Relaxed structures from a DFT study of gaseous Sb(SH); name: (sulfanyl)antimony

They can include metastable forms and fragments. An ion may have rearranged or come apart. Learned potentials proposed many of the starting structures.

The neutral form of Sb(SH) (1 H, 1 S and 1 Sb atoms, triplet), relaxed in ωB97X-D3(BJ):
3
pbc="F F F"
Sb 0.104 -1.336 -1.035
S -0.439 0.168 0.739
H 0.335 1.168 0.296

The cation of Sb(SH) (1 H, 1 S and 1 Sb atoms, charge +1, doublet), relaxed in ωB97X-D3(BJ):
3
pbc="F F F"
Sb 0.095 -1.298 -0.983
S -0.441 0.141 0.696
H 0.347 1.157 0.287

The anion of Sb(SH) (1 H, 1 S and 1 Sb atoms, charge -1, doublet), relaxed in ωB97X-D3(BJ):
3
pbc="F F F"
Sb 0.116 -1.395 -1.086
S -0.44 0.174 0.713
H 0.324 1.221 0.373
